Relaxed structures: P63/mmc MnTe(11-20) on Fm-3m Cs2TeCl6(111)

2 cells of MnTe(11-20) on 2 of Cs2TeCl6(111), with [1-100] along [10-1]; the film is strained by +3.1% and −3.2% in the plane and +0.0% along its normal. The learned potential PET-MAD placed the film on the substrate, for up to three pairs of terminations. DFT then relaxed up to 6 Å on each side of the interface, with the rest of the substrate held and the rest of the film rigid, and the same atoms of each slab alone.

The interface (48 Cl, 16 Cs, 44 Mn and 52 Te atoms), relaxed in r2SCAN+rVV10:
160
Lattice="7.3418 0 0 0 12.7163 0 0 0 60.48" pbc="T T F"
Cl 1.823 1.06 7.21
Cl 5.518 1.053 7.214
Cl 3.67 4.254 7.204
Cl 1.847 7.411 7.214
Cl 5.494 7.418 7.21
Cl 7.341 10.613 7.204
Cs 0.005 4.24 7.283
Cs 3.676 10.598 7.283
Te 0.003 0.001 8.646
Te 3.674 6.359 8.646
Cl 0.001 2.074 10.155
Cs 3.676 2.125 10.224
Cl 1.874 5.322 10.155
Cl 5.471 5.323 10.155
Cl 3.671 8.432 10.155
Cs 0.005 8.483 10.224
Cl 1.8 11.681 10.155
Cl 5.545 11.68 10.155
Cs 0 0 13.209
Cl 3.671 0.037 13.235
Cl 1.868 3.16 13.235
Cl 5.474 3.16 13.235
Cl 0 6.395 13.235
Cs 3.671 6.358 13.209
Cl 1.803 9.519 13.235
Cl 5.539 9.519 13.235
Te 3.671 2.119 14.707
Te 0 8.477 14.707
Cl 1.868 1.078 16.18
Cl 5.474 1.078 16.18
Cs 0 4.239 16.206
Cl 3.671 4.202 16.18
Cl 1.803 7.436 16.18
Cl 5.539 7.436 16.18
Cl 0 10.56 16.18
Cs 3.671 10.597 16.206
Cs 3.671 2.119 19.203
Cl 0 2.157 19.23
Cl 1.803 5.28 19.23
Cl 5.539 5.28 19.23
Cs 0 8.477 19.203
Cl 3.671 8.515 19.23
Cl 1.868 11.638 19.23
Cl 5.474 11.638 19.23
Te 0 4.239 20.702
Te 3.671 10.597 20.702
Cs 0 0 22.2
Cl 1.803 3.198 22.174
Cl 5.539 3.198 22.174
Cl 0 6.321 22.174
Cs 3.671 6.358 22.2
Cl 1.868 9.556 22.174
Cl 5.474 9.556 22.174
Cl 3.671 12.679 22.174
Cs 0.04 4.182 25.124
Cl 3.701 4.173 25.166
Cl 5.473 7.303 25.249
Cs 3.666 10.531 25.218
Cl 0.063 10.617 25.236
Cl 1.909 7.295 25.281
Cl 5.585 0.991 25.447
Cl 1.801 1.01 25.541
Te 3.716 6.193 26.734
Te 7.321 12.614 26.962
Cl 1.875 5.064 28.147
Cl 5.604 5.086 28.064
Cs 0.052 8.271 28.139
Cl 5.493 11.341 28.097
Cl 3.742 8.238 28.225
Cl 1.746 11.436 28.334
Cs 3.689 2.003 28.38
Cl 6.492 1.149 30.311
Te 1.901 7.397 31.733
Te 4.928 10.432 31.748
Te 4.883 4.335 31.81
Te 2.282 1.014 31.925
Mn 7.105 12.24 32.084
Mn 7.107 2.572 32.173
Mn 7.105 5.818 32.418
Mn 7.116 8.967 32.451
Mn 3.581 2.618 33.803
Mn 3.437 5.785 33.801
Mn 3.422 8.973 33.753
Mn 3.604 12.118 33.77
Te 5.929 1.013 34.132
Te 1.12 4.145 34.082
Te 1.128 10.647 34.078
Te 5.801 7.388 34.217
Te 2.261 7.385 36.034
Te 2.32 1.029 36.087
Mn 7.215 2.602 36.142
Te 4.73 4.196 36.072
Mn 7.179 5.771 36.139
Mn 7.183 9.005 36.132
Te 4.729 10.571 36.063
Mn 7.217 12.164 36.141
Te 5.961 1.026 38.14
Mn 3.523 2.616 38.138
Te 1.083 4.206 38.136
Mn 3.521 5.796 38.139
Te 5.961 7.384 38.14
Mn 3.523 8.974 38.138
Te 1.083 10.564 38.136
Mn 3.521 12.154 38.139
Te 2.29 1.026 40.197
Mn 7.193 2.616 40.196
Te 4.754 4.206 40.193
Mn 7.192 5.796 40.196
Te 2.29 7.384 40.197
Mn 7.193 8.974 40.196
Te 4.754 10.564 40.193
Mn 7.192 12.154 40.196
Te 5.961 1.026 42.255
Mn 3.523 2.616 42.253
Te 1.083 4.206 42.25
Mn 3.521 5.796 42.253
Te 5.961 7.384 42.255
Mn 3.523 8.974 42.253
Te 1.083 10.564 42.25
Mn 3.521 12.154 42.253
Te 2.29 1.026 44.312
Mn 7.193 2.616 44.31
Te 4.754 4.206 44.307
Mn 7.192 5.796 44.31
Te 2.29 7.384 44.312
Mn 7.193 8.974 44.31
Te 4.754 10.564 44.307
Mn 7.192 12.154 44.31
Te 5.961 1.026 46.369
Mn 3.523 2.616 46.367
Te 1.083 4.206 46.365
Mn 3.521 5.796 46.368
Te 5.961 7.384 46.369
Mn 3.523 8.974 46.367
Te 1.083 10.564 46.365
Mn 3.521 12.154 46.368
Mn 7.192 2.618 48.403
Mn 7.193 5.798 48.403
Mn 7.192 8.977 48.403
Mn 7.193 12.156 48.403
Te 2.3 1.025 48.562
Te 4.746 4.204 48.559
Te 2.3 7.383 48.562
Te 4.746 10.563 48.559
Te 5.861 1.026 50.497
Te 1.185 4.208 50.496
Te 5.861 7.384 50.497
Te 1.185 10.566 50.496
Mn 3.522 2.619 50.904
Mn 3.521 5.799 50.913
Mn 3.522 8.977 50.904
Mn 3.521 12.157 50.913
Mn 7.191 2.617 52.341
Mn 7.194 5.797 52.345
Mn 7.191 8.975 52.341
Mn 7.194 12.155 52.345
Te 2.042 1.03 53.096
Te 5.004 4.208 53.097
Te 2.042 7.388 53.096
Te 5.004 10.566 53.097

The strained slab of P63/mmc MnTe(11-20) alone (44 Mn and 44 Te atoms), relaxed in r2SCAN+rVV10:
88
Lattice="7.3418 0 0 0 12.7163 0 0 0 35.84" pbc="T T F"
Te 2.017 1.024 7.297
Te 5.027 4.203 7.297
Te 2.017 7.382 7.297
Te 5.027 10.561 7.297
Mn 7.192 2.613 7.963
Mn 7.193 5.793 7.963
Mn 7.192 8.971 7.963
Mn 7.193 12.151 7.963
Mn 3.522 2.614 9.329
Mn 3.521 5.793 9.329
Mn 3.522 8.972 9.329
Mn 3.521 12.152 9.329
Te 5.862 1.023 9.741
Te 1.182 4.202 9.74
Te 5.862 7.381 9.741
Te 1.182 10.561 9.74
Te 2.296 1.023 11.664
Te 4.749 4.201 11.664
Te 2.296 7.381 11.664
Te 4.749 10.56 11.664
Mn 7.192 2.612 11.8
Mn 7.193 5.792 11.8
Mn 7.192 8.97 11.8
Mn 7.193 12.15 11.8
Te 5.962 1.021 13.807
Mn 3.524 2.611 13.805
Te 1.084 4.201 13.803
Mn 3.522 5.791 13.806
Te 5.962 7.379 13.807
Mn 3.524 8.969 13.805
Te 1.084 10.559 13.803
Mn 3.522 12.149 13.806
Te 2.291 1.021 15.864
Mn 7.195 2.611 15.862
Te 4.755 4.201 15.86
Mn 7.193 5.791 15.863
Te 2.291 7.379 15.864
Mn 7.195 8.969 15.862
Te 4.755 10.559 15.86
Mn 7.193 12.149 15.863
Te 5.962 1.021 17.922
Mn 3.524 2.611 17.92
Te 1.084 4.201 17.917
Mn 3.522 5.791 17.92
Te 5.962 7.379 17.922
Mn 3.524 8.969 17.92
Te 1.084 10.559 17.917
Mn 3.522 12.149 17.92
Te 2.291 1.021 19.979
Mn 7.195 2.611 19.977
Te 4.755 4.201 19.974
Mn 7.193 5.791 19.977
Te 2.291 7.379 19.979
Mn 7.195 8.969 19.977
Te 4.755 10.559 19.974
Mn 7.193 12.149 19.977
Te 5.962 1.021 22.036
Mn 3.524 2.611 22.034
Te 1.084 4.201 22.032
Mn 3.522 5.791 22.035
Te 5.962 7.379 22.036
Mn 3.524 8.969 22.034
Te 1.084 10.559 22.032
Mn 3.522 12.149 22.035
Mn 7.193 2.614 24.07
Mn 7.195 5.793 24.07
Mn 7.193 8.972 24.07
Mn 7.195 12.151 24.07
Te 2.301 1.02 24.229
Te 4.747 4.199 24.226
Te 2.301 7.378 24.229
Te 4.747 10.558 24.226
Te 5.862 1.021 26.164
Te 1.186 4.203 26.163
Te 5.862 7.38 26.164
Te 1.186 10.561 26.163
Mn 3.523 2.614 26.57
Mn 3.522 5.794 26.579
Mn 3.523 8.973 26.57
Mn 3.522 12.152 26.579
Mn 7.192 2.612 28.007
Mn 7.195 5.792 28.012
Mn 7.192 8.97 28.007
Mn 7.195 12.15 28.012
Te 2.043 1.025 28.763
Te 5.005 4.203 28.764
Te 2.043 7.383 28.763
Te 5.005 10.561 28.764
